Relaxed structures from a DFT study of a free-standing (101) film of 6 cation layers cut from tetragonal (P42/nmc) HfO2; indexed on a 3.6 × 3.6 × 5.2 Å cell, 1×2 cell, bare, doped with 1 Si for Hf per 89 Å² cell

They can include metastable forms, forms that only their symmetry keeps from distorting, and reference structures, such as a clean host or a free molecule. Many lattices were held, and may come from another functional. Learned potentials proposed many of the starting structures, and made any amorphous part.

A film (47 Hf, 96 O and 1 Si atoms), relaxed in r2SCAN+rVV10:
144
Lattice="7.1306 0 0 7.1306 12.539 0 0 0 30.9" pbc="T T F"
O 0.398 0.071 7.022
O 10.26 6.302 7.017
O 3.673 0.258 7.19
O 7.035 6.52 7.221
O 5.24 3.603 7.393
O 8.735 3.613 7.38
O 9.084 9.915 7.366
O 12.583 9.872 7.4
Hf 3.394 4.584 8.028
Hf 7.001 4.597 7.978
Hf 7.305 10.865 8.006
Hf 10.816 10.887 7.966
Hf 1.643 1.329 8.058
Hf 5.122 1.486 8.145
Hf 9.031 7.552 8.068
Hf 5.572 7.763 8.159
O 7.028 2.1 8.693
O 3.403 2.343 8.702
O 10.782 8.349 8.685
O 7.301 8.618 8.701
O 5.155 5.829 8.835
O 12.649 12.103 8.837
O 8.796 5.722 8.993
O 9.036 12.018 8.965
O 6.873 4.308 9.974
O 10.933 10.582 9.97
O 3.512 4.424 10.128
O 7.186 10.706 10.099
O 5.2 1.629 10.319
O 5.5 7.902 10.31
O 1.7 1.602 10.375
O 8.985 7.853 10.386
Hf 3.445 2.537 10.937
Hf 7.026 2.488 10.923
Hf 5.373 5.583 10.897
Hf 7.252 8.828 10.928
Hf 10.789 8.753 10.905
Hf 12.445 11.866 10.894
Hf 9.005 5.685 11.043
Hf 8.827 11.949 11.001
O 3.537 0.137 11.549
O 7.051 0.27 11.551
O 7.143 6.391 11.573
O 10.789 6.544 11.557
O 5.274 3.723 11.845
O 8.769 3.766 11.771
O 9.035 10.04 11.752
O 12.565 9.993 11.822
O 3.387 2.293 12.967
O 7.07 2.341 13.028
O 7.329 8.566 12.967
O 10.727 8.619 12.998
O 5.364 5.843 13.314
O 8.987 5.887 13.285
O 8.85 12.113 13.275
O 12.448 12.139 13.291
Hf 3.529 0.437 13.865
Hf 7.083 0.456 13.876
Hf 8.894 3.538 13.857
Hf 5.382 3.63 13.899
Hf 7.143 6.713 13.853
Hf 10.769 6.767 13.898
Hf 8.914 9.845 13.855
Hf 12.447 9.895 13.869
O 7.152 4.497 14.446
O 10.694 10.734 14.449
O 3.543 4.393 14.47
O 7.115 10.683 14.457
O 5.227 1.752 14.739
O 5.442 8.048 14.699
O 1.699 1.663 14.752
O 9.024 7.945 14.779
O 3.51 0.262 15.939
O 6.972 0.263 15.917
O 3.909 6.508 15.945
O 7.044 6.601 15.949
O 8.861 3.787 16.148
O 8.91 10.165 16.14
O 5.376 3.9 16.24
O 12.462 10.083 16.266
Hf 3.496 4.633 16.712
Hf 1.763 1.534 16.798
Hf 5.3 1.526 16.796
Hf 7.151 4.745 16.812
Hf 5.384 7.844 16.842
Hf 8.909 7.872 16.781
Hf 10.686 10.946 16.838
Hf 7.136 10.952 16.817
O 3.527 2.41 17.308
O 7.089 2.368 17.382
O 10.643 8.689 17.361
O 7.232 8.752 17.385
O 9.032 6.002 17.478
O 8.781 12.224 17.677
O 12.372 12.227 17.752
O 5.601 5.96 18.023
O 3.386 4.461 18.732
O 7.602 4.472 18.779
O 5.387 8.473 18.907
O 7.083 10.824 18.923
O 10.524 10.803 18.889
O 1.789 1.783 19.135
O 5.278 1.907 19.125
O 8.919 7.918 19.246
Hf 7.123 2.693 19.569
Hf 9.124 5.742 19.614
Hf 3.514 2.718 19.735
Si 5.45 5.874 19.69
Hf 10.731 8.905 19.713
Hf 7.15 8.908 19.756
Hf 8.761 11.997 19.763
Hf 12.414 12.081 19.799
O 4.008 6.622 20.015
O 7.017 0.488 20.291
O 6.856 6.601 20.281
O 3.453 0.358 20.418
O 5.418 4.36 20.4
O 9.117 3.893 20.692
O 8.793 10.102 20.656
O 12.352 10.287 20.7
O 6.996 2.706 21.585
O 9.134 6.26 21.655
O 10.713 8.674 21.714
O 3.899 2.546 21.804
O 6.942 8.714 21.811
O 8.644 12.255 21.975
O 12.414 12.469 22.211
Hf 3.303 0.518 22.481
O 5.444 6.137 22.541
Hf 7.39 6.802 22.475
Hf 6.979 0.993 22.6
Hf 5.469 3.925 22.604
Hf 9.123 3.749 22.669
Hf 8.67 9.953 22.704
Hf 12.309 10.017 22.768
Hf 10.79 7.062 22.908
O 7.445 4.772 23.179
O 10.481 11 23.217
O 1.838 1.825 23.331
O 3.564 4.746 23.367
O 8.802 8.003 23.525
O 6.994 10.711 23.458
O 5.877 2.27 23.717
O 11.904 8.411 23.883

A film (47 Hf, 96 O and 1 Si atoms), relaxed in r2SCAN+rVV10:
144
Lattice="7.1306 0 0 7.1306 12.539 0 0 0 31.2" pbc="T T F"
O 10.133 6.181 6.99
O 7.015 6.611 7.221
O 7.656 12.391 7.286
O 8.656 3.736 7.498
O 8.977 9.789 7.499
O 3.654 0.116 7.599
O 5.25 3.518 7.559
O 12.647 9.85 7.609
Hf 8.971 7.534 7.919
Hf 3.325 4.531 8.063
Hf 6.957 4.661 8.056
Hf 5.586 7.791 8.284
Hf 10.759 10.583 8.256
Hf 7.283 10.745 8.349
Hf 1.774 0.994 8.368
Hf 5.132 1.424 8.433
O 10.749 8.345 8.478
O 3.348 2.368 8.848
O 5.154 5.841 8.832
O 7.11 1.894 8.888
O 7.33 8.508 8.994
O 8.686 5.86 9.111
O 12.759 12.042 9.166
O 9.074 11.738 9.322
O 6.719 4.205 10.037
O 3.454 4.551 10.155
O 11.095 10.31 10.202
O 5.343 7.857 10.435
O 5.16 1.707 10.509
O 7.212 10.555 10.519
O 1.8 1.435 10.601
O 9.058 7.885 10.781
Hf 5.313 5.598 10.877
Hf 7.111 2.408 10.956
Hf 3.444 2.688 11.057
Hf 9.006 5.797 11.138
Hf 7.161 8.585 11.219
Hf 12.51 11.643 11.179
Hf 8.8 11.865 11.386
O 7.07 6.388 11.523
Hf 10.797 8.68 11.451
O 7.004 0.296 11.767
O 8.749 3.794 11.753
O 10.744 12.403 11.837
O 3.702 6.485 11.891
O 5.004 3.884 12.053
O 12.581 9.809 12.205
O 9.226 10.025 12.182
O 3.154 2.17 13.042
O 7.005 2.497 13.078
O 7.425 8.39 13.228
O 8.85 5.845 13.416
O 10.833 8.496 13.509
O 8.792 12.242 13.539
O 12.562 11.99 13.591
Hf 8.843 3.581 13.837
O 5.411 5.881 13.837
Hf 3.609 0.366 13.955
Hf 7.063 0.651 14.054
Hf 5.38 3.757 14.067
Hf 10.63 6.548 14.231
Hf 8.957 9.69 14.216
Hf 12.457 9.865 14.297
Hf 7.208 6.701 14.417
O 3.448 4.38 14.528
O 5.199 1.764 14.737
O 10.654 10.781 14.714
O 7.203 4.438 14.819
O 7.215 10.469 14.831
O 1.422 1.929 15.045
O 8.985 7.88 15.141
O 5.666 8.02 15.199
O 3.425 0.427 16.046
O 6.818 0.2 16.065
O 5.212 3.814 16.345
O 10.694 6.477 16.279
O 7.457 6.454 16.456
O 12.431 10.282 16.493
O 9.029 10.019 16.574
Hf 5.243 1.558 16.814
O 8.937 3.89 16.855
Hf 1.745 1.723 17.042
Hf 7.215 10.923 16.982
Hf 7.001 4.528 17.106
Hf 10.698 11.146 17.093
Hf 5.435 7.791 17.191
Hf 9.006 7.822 17.283
Hf 3.604 4.701 17.355
O 6.965 2.356 17.496
O 7.134 8.756 17.667
O 3.58 2.39 17.768
O 10.867 8.645 17.776
O 8.816 12.29 17.81
O 5.45 5.925 17.909
O 12.124 12.479 18.037
O 9.314 6.014 18.461
O 6.981 4.372 19.108
O 6.967 10.962 19.063
O 10.589 10.877 19.198
O 4.119 4.402 19.281
O 8.97 8.562 19.309
O 1.603 1.898 19.357
O 5.47 7.95 19.561
O 5.293 1.805 19.849
Hf 8.755 12.134 19.871
Hf 3.425 2.649 19.986
Hf 10.826 8.946 20.01
Hf 7.184 9.103 20.044
Hf 5.675 5.756 20.055
Si 9.098 5.881 20.113
Hf 12.247 12.166 20.099
Hf 7.048 2.696 20.266
O 7.641 6.583 20.393
O 3.26 0.493 20.673
O 10.498 6.629 20.667
O 7.077 0.378 20.823
O 9.056 4.342 20.785
O 12.41 10.195 20.899
O 8.633 10.528 21.052
O 5.772 4.044 21.235
O 3.508 2.733 21.992
O 5.611 6.439 22.018
O 7.195 8.745 22.014
O 10.51 8.825 22.058
O 7.563 2.523 22.27
O 12.152 12.353 22.279
Hf 10.977 6.919 22.817
Hf 6.851 0.527 22.888
O 9.035 6.212 22.901
Hf 9.098 4.002 23.033
Hf 12.207 10.018 22.995
O 8.818 12.517 23.038
Hf 3.405 1.04 23.073
Hf 8.728 10.176 23.102
Hf 5.591 3.776 23.17
Hf 7.266 7.174 23.243
O 3.942 4.89 23.539
O 6.825 11.026 23.553
O 5.436 1.826 23.786
O 7.178 4.787 23.788
O 10.582 10.752 23.807
O 5.228 8.128 23.86
O 2.471 2.457 24.188
O 8.351 8.539 24.21

A film (47 Hf, 96 O and 1 Si atoms), relaxed in r2SCAN+rVV10:
144
Lattice="7.1306 0 0 7.1306 12.539 0 0 0 30.9" pbc="T T F"
O 10.239 6.352 6.989
O 0.388 0.036 7.165
O 7.004 6.629 7.319
O 3.558 0.275 7.396
O 9.056 9.889 7.448
O 5.24 3.63 7.491
O 8.654 3.81 7.451
O 12.546 9.846 7.572
Hf 6.928 4.681 8.031
Hf 9.029 7.626 7.954
Hf 3.305 4.666 8.122
Hf 10.775 10.875 8.134
Hf 1.648 1.238 8.228
Hf 7.261 10.864 8.19
Hf 5.073 1.544 8.272
Hf 5.56 7.821 8.344
O 3.322 2.48 8.686
O 7.013 2.074 8.859
O 5.102 5.87 8.939
O 10.699 8.335 8.856
O 7.343 8.619 8.899
O 12.592 12.102 8.926
O 8.901 5.917 9.098
O 8.969 11.951 9.141
O 6.927 4.382 10.009
O 10.897 10.592 10.115
O 3.468 4.471 10.28
O 7.106 10.718 10.281
O 5.046 1.659 10.365
O 1.775 1.579 10.461
O 5.47 7.942 10.464
O 8.958 7.871 10.818
Hf 7.01 2.495 11.006
Hf 3.39 2.614 11.012
Hf 5.38 5.59 11.002
Hf 12.405 11.889 11.02
Hf 10.761 8.774 11.095
Hf 7.228 8.854 11.107
Hf 8.974 5.741 11.154
Hf 8.739 12.006 11.214
O 6.965 0.424 11.335
O 7.096 6.383 11.723
O 10.815 6.53 11.716
O 3.503 0.044 11.891
O 5.468 3.716 11.937
O 8.622 3.729 11.901
O 8.968 10.121 11.963
O 12.491 10.065 11.998
O 3.476 2.432 12.993
O 7.213 8.575 13.122
O 10.715 8.635 13.178
O 7.027 2.071 13.356
O 8.968 5.865 13.384
O 8.454 12.342 13.414
O 5.348 5.799 13.496
O 12.759 12.276 13.5
Hf 3.527 0.541 14.022
Si 7.036 0.507 13.985
Hf 5.339 3.604 14.013
Hf 8.929 3.569 13.985
Hf 7.136 6.703 13.974
Hf 10.739 6.751 14.015
Hf 8.901 9.809 14.031
Hf 12.445 9.906 14.039
O 10.641 10.932 14.358
O 3.536 4.436 14.639
O 7.154 4.418 14.571
O 5.386 7.996 14.842
O 7.131 10.463 14.763
O 2.058 1.794 14.909
O 4.93 1.828 14.915
O 8.97 7.95 14.883
O 7.047 0.401 15.668
O 7.151 6.565 16.049
O 10.794 6.57 16.07
O 3.522 0.259 16.164
O 5.371 3.847 16.35
O 9.005 10.112 16.286
O 12.354 10.149 16.262
O 8.889 3.819 16.381
Hf 7.111 10.97 16.827
Hf 1.794 1.584 16.899
Hf 5.292 1.559 16.885
Hf 3.554 4.694 16.905
Hf 7.129 4.718 16.926
Hf 5.366 7.81 16.917
Hf 8.911 7.853 16.946
Hf 10.677 10.969 16.955
O 7.126 8.812 17.338
O 7.096 2.333 17.521
O 3.549 2.427 17.549
O 10.723 8.663 17.563
O 8.65 12.247 17.728
O 5.439 5.959 17.827
O 8.969 5.969 17.765
O 12.61 12.226 17.768
O 3.603 4.517 18.976
O 7.237 4.512 18.98
O 7.105 10.788 19.018
O 10.598 10.885 18.966
O 5.448 8.128 19.208
O 8.85 8.141 19.174
O 1.772 1.752 19.276
O 5.293 1.775 19.282
Hf 7.091 2.636 19.785
Hf 9.027 5.738 19.83
Hf 10.716 8.899 19.801
Hf 8.787 12.028 19.826
Hf 3.536 2.662 19.856
Hf 5.392 5.823 19.884
Hf 7.144 8.969 19.901
Hf 12.422 12.069 19.855
O 10.751 6.76 20.123
O 3.474 0.35 20.507
O 7.039 0.407 20.46
O 7.236 6.622 20.49
O 9.05 3.87 20.741
O 5.401 3.958 20.735
O 12.363 10.216 20.733
O 8.873 10.131 20.762
O 7.2 2.544 21.827
O 10.692 8.703 21.848
O 3.725 2.476 21.938
O 9.159 6.042 22.021
O 6.972 8.757 21.953
O 5.364 6.228 22.138
O 8.751 12.243 22.076
O 12.4 12.35 22.204
Hf 3.351 0.524 22.635
Hf 7.384 6.785 22.601
Hf 7.016 0.733 22.722
Hf 5.446 3.7 22.798
Hf 9.086 3.686 22.769
Hf 8.752 9.973 22.793
Hf 12.362 10.004 22.813
Hf 10.823 7.055 22.976
O 7.275 4.734 23.318
O 10.54 10.943 23.379
O 3.672 4.614 23.495
O 7.038 10.878 23.468
O 1.87 1.779 23.568
O 8.828 8.03 23.608
O 5.707 1.965 23.76
O 4.96 8.307 23.911

A film (47 Hf, 96 O and 1 Si atoms), relaxed in r2SCAN+rVV10:
144
Lattice="7.1306 0 0 7.1306 12.539 0 0 0 30.8" pbc="T T F"
O 6.72 6.263 7.018
O 0.364 0.026 7.197
O 3.637 0.267 7.349
O 10.607 6.56 7.331
O 8.846 3.724 7.464
O 12.566 9.937 7.45
O 5.147 3.645 7.571
O 9.077 9.826 7.617
Hf 5.483 7.535 7.971
Hf 3.394 4.639 8.121
Hf 7.021 4.576 8.125
Hf 7.227 10.825 8.147
Hf 1.667 1.263 8.224
Hf 10.86 10.901 8.178
Hf 5.134 1.508 8.279
Hf 9.167 7.789 8.355
O 7.048 2.28 8.601
O 7.154 8.395 8.79
O 3.411 2.253 8.948
O 10.946 8.485 8.95
O 8.703 5.848 8.998
O 12.625 12.101 8.989
O 5.38 5.884 9.114
O 9.004 11.981 9.111
O 3.456 4.449 10.124
O 7.053 4.37 10.245
O 7.163 10.646 10.21
O 10.879 10.66 10.201
O 1.572 1.584 10.448
O 5.365 1.668 10.417
O 9.011 7.953 10.478
O 5.442 7.855 10.846
Hf 7.059 2.543 11.035
Hf 3.475 2.487 11.098
Hf 8.959 5.593 11.068
Hf 7.201 8.791 11.09
Hf 10.826 8.82 11.116
Hf 12.437 11.932 11.074
Hf 5.373 5.683 11.151
Hf 8.882 11.942 11.162
O 3.535 0.365 11.309
O 7.224 6.428 11.748
O 10.671 6.459 11.73
O 7.083 0.103 11.92
O 5.064 3.735 11.969
O 9.033 3.705 11.963
O 9.005 10.075 11.969
O 12.517 10.121 12.028
O 7.049 2.444 13.027
O 7.232 8.628 13.148
O 10.755 8.597 13.163
O 3.473 2.041 13.345
O 5.38 5.88 13.425
O 8.936 5.812 13.485
O 9.243 12.278 13.455
O 12.09 12.323 13.481
Si 3.518 0.484 13.99
Hf 5.373 3.602 14.017
Hf 7.172 6.748 14.015
Hf 10.699 6.721 13.991
Hf 8.933 9.859 14.027
Hf 7.043 0.559 14.062
Hf 8.893 3.6 14.05
Hf 12.483 9.87 14.064
O 7.146 10.919 14.405
O 3.578 4.4 14.597
O 7.113 4.475 14.642
O 10.706 10.478 14.792
O 1.362 1.818 14.934
O 5.611 1.825 14.939
O 5.47 8.004 14.886
O 8.958 7.976 14.879
O 3.483 0.397 15.673
O 10.784 6.576 16.048
O 7.214 6.584 16.1
O 7.03 0.271 16.198
O 8.932 3.886 16.35
O 8.85 10.089 16.303
O 12.57 10.162 16.327
O 5.33 3.849 16.394
Hf 1.718 1.57 16.902
Hf 5.366 1.62 16.944
Hf 3.569 4.734 16.945
Hf 7.115 4.701 16.941
Hf 5.403 7.82 16.937
Hf 7.174 10.954 16.939
Hf 10.691 11.015 16.851
Hf 8.937 7.848 16.954
O 3.509 2.369 17.514
O 7.128 2.485 17.541
O 10.755 8.758 17.459
O 7.159 8.694 17.568
O 9.031 12.234 17.727
O 5.409 5.965 17.814
O 9.049 5.991 17.835
O 12.155 12.298 17.78
O 7.077 10.909 18.946
O 3.681 4.519 19.021
O 7.203 4.584 19.002
O 10.57 10.791 19.037
O 5.342 1.874 19.25
O 5.405 8.037 19.248
O 8.958 8.161 19.239
O 1.696 1.737 19.256
Hf 3.483 2.604 19.777
Hf 10.778 8.913 19.775
Hf 12.351 12.041 19.834
Hf 7.109 2.708 19.91
Hf 9.029 5.747 19.878
Hf 5.452 5.809 19.902
Hf 7.159 8.98 19.886
Hf 8.844 12.088 19.862
O 3.498 0.442 20.414
O 10.772 6.685 20.442
O 6.99 0.391 20.482
O 7.278 6.696 20.477
O 8.973 3.862 20.686
O 12.468 10.156 20.66
O 5.57 3.971 20.825
O 8.662 10.253 20.804
O 3.674 2.553 21.82
O 10.597 8.851 21.807
O 7.316 2.466 21.968
O 6.95 8.741 21.956
O 9.064 5.951 22.1
O 5.451 6.199 22.112
O 12.314 12.217 22.08
O 8.832 12.463 22.093
Hf 6.911 0.528 22.628
Hf 3.445 0.715 22.742
Hf 7.352 6.822 22.652
Hf 10.824 6.993 22.718
Hf 5.47 3.685 22.829
Hf 9.083 3.698 22.785
Hf 8.801 9.976 22.809
Hf 12.323 9.98 22.76
O 3.737 4.668 23.418
O 7.232 4.688 23.405
O 10.533 10.944 23.419
O 7.035 10.969 23.393
O 5.443 1.762 23.581
O 8.83 8.057 23.573
O 2.198 1.965 23.782
O 4.945 8.243 23.757

A film (47 Hf, 96 O and 1 Si atoms), relaxed in r2SCAN+rVV10:
144
Lattice="7.1306 0 0 7.1306 12.539 0 0 0 30.8" pbc="T T F"
O 0.449 0.028 7.021
O 10.252 6.312 6.992
O 7.032 6.573 7.16
O 3.636 0.249 7.259
O 5.251 3.595 7.412
O 8.708 3.652 7.372
O 9.063 9.893 7.36
O 12.617 9.884 7.378
Hf 6.999 4.668 7.946
Hf 3.363 4.593 7.987
Hf 9.047 7.605 8.03
Hf 10.822 10.822 7.992
Hf 7.303 10.856 8.031
Hf 1.675 1.248 8.09
Hf 5.583 7.789 8.137
Hf 5.105 1.49 8.178
O 10.799 8.418 8.579
O 7.04 2.002 8.741
O 3.378 2.379 8.707
O 7.305 8.607 8.745
O 5.185 5.862 8.809
O 12.653 12.083 8.834
O 8.768 5.765 8.961
O 9.029 11.972 9.024
O 6.866 4.299 9.939
O 10.954 10.551 9.983
O 3.512 4.491 10.08
O 7.173 10.696 10.134
O 5.15 1.601 10.331
O 5.453 7.937 10.298
O 1.738 1.564 10.439
O 9.048 7.888 10.369
Hf 7.022 2.483 10.881
Hf 3.44 2.629 10.919
Hf 5.387 5.605 10.87
Hf 12.464 11.833 10.888
Hf 9.014 5.724 11.003
Hf 7.253 8.789 10.956
Hf 10.811 8.763 10.964
Hf 8.8 11.943 11.073
O 7.156 6.499 11.421
O 7.018 0.293 11.589
O 10.798 6.514 11.623
O 8.789 3.801 11.726
O 10.69 12.515 11.65
O 5.266 3.729 11.797
O 8.983 10.021 11.815
O 12.592 10 11.872
O 3.372 2.257 12.93
O 7.085 2.423 12.987
O 7.262 8.561 13.04
O 10.757 8.612 12.994
O 8.881 5.912 13.244
O 5.481 5.846 13.274
O 8.809 12.145 13.334
O 12.502 12.086 13.439
Hf 3.547 0.428 13.819
Hf 8.925 3.606 13.826
Hf 7.081 0.582 13.894
Hf 5.391 3.662 13.872
Hf 7.16 6.733 13.864
Hf 10.755 6.675 13.923
Hf 8.936 9.801 13.905
Hf 12.447 9.871 13.931
O 3.575 4.527 14.037
O 10.666 10.724 14.487
O 7.153 10.561 14.591
O 5.281 1.793 14.711
O 7.16 4.402 14.669
O 1.673 1.8 14.769
O 5.248 7.945 14.777
O 9.187 7.956 14.823
O 3.477 0.32 15.871
O 7.045 0.307 15.939
O 7.199 6.69 15.861
O 3.666 6.224 16.088
O 5 3.941 16.245
O 9.286 4.018 16.24
O 12.43 10.097 16.249
O 8.949 10.066 16.289
Hf 1.746 1.555 16.801
Hf 5.328 1.618 16.794
Si 3.598 4.691 16.771
Hf 7.212 4.781 16.847
Hf 5.425 7.788 16.823
Hf 7.13 10.956 16.782
Hf 10.689 11.047 16.784
Hf 8.894 7.868 16.859
O 7.127 2.651 17.057
O 7.133 8.749 17.434
O 3.516 2.163 17.537
O 10.756 8.512 17.459
O 12.381 12.257 17.648
O 5.74 6.014 17.739
O 8.649 6.068 17.744
O 8.842 12.225 17.655
O 3.591 4.616 18.467
O 10.611 10.764 18.862
O 7.053 10.868 18.867
O 5.46 1.931 19.004
O 7.21 4.493 18.972
O 1.601 1.819 19.072
O 5.453 8.023 19.209
O 8.938 8.162 19.197
Hf 3.545 2.636 19.593
Hf 10.797 8.887 19.647
Hf 5.524 5.825 19.749
Hf 9.03 5.768 19.701
Hf 12.357 12.022 19.698
Hf 8.829 12.14 19.749
Hf 7.109 2.694 19.835
Hf 7.174 9.025 19.786
O 3.513 0.519 19.962
O 10.8 6.622 20.294
O 6.969 0.398 20.399
O 7.296 6.643 20.413
O 9.176 3.907 20.536
O 5.299 3.932 20.627
O 12.41 10.158 20.585
O 8.7 10.326 20.718
O 3.602 2.424 21.719
O 10.554 8.811 21.697
O 7.302 2.55 21.848
O 6.992 8.758 21.846
O 12.217 12.29 21.942
O 1.753 0.102 21.958
O 9.085 5.949 22.013
O 5.468 6.138 22.01
Hf 6.871 0.535 22.496
Hf 9.127 3.724 22.644
Hf 7.365 6.813 22.551
Hf 10.849 6.956 22.577
Hf 12.275 9.995 22.648
Hf 5.478 3.727 22.67
Hf 8.789 9.926 22.701
Hf 3.419 0.785 22.855
O 7.019 11.03 23.222
O 3.755 4.656 23.301
O 7.234 4.703 23.27
O 10.502 10.922 23.349
O 5.464 1.8 23.48
O 8.81 8.045 23.503
O 4.97 8.234 23.606
O 2.202 2.071 23.808
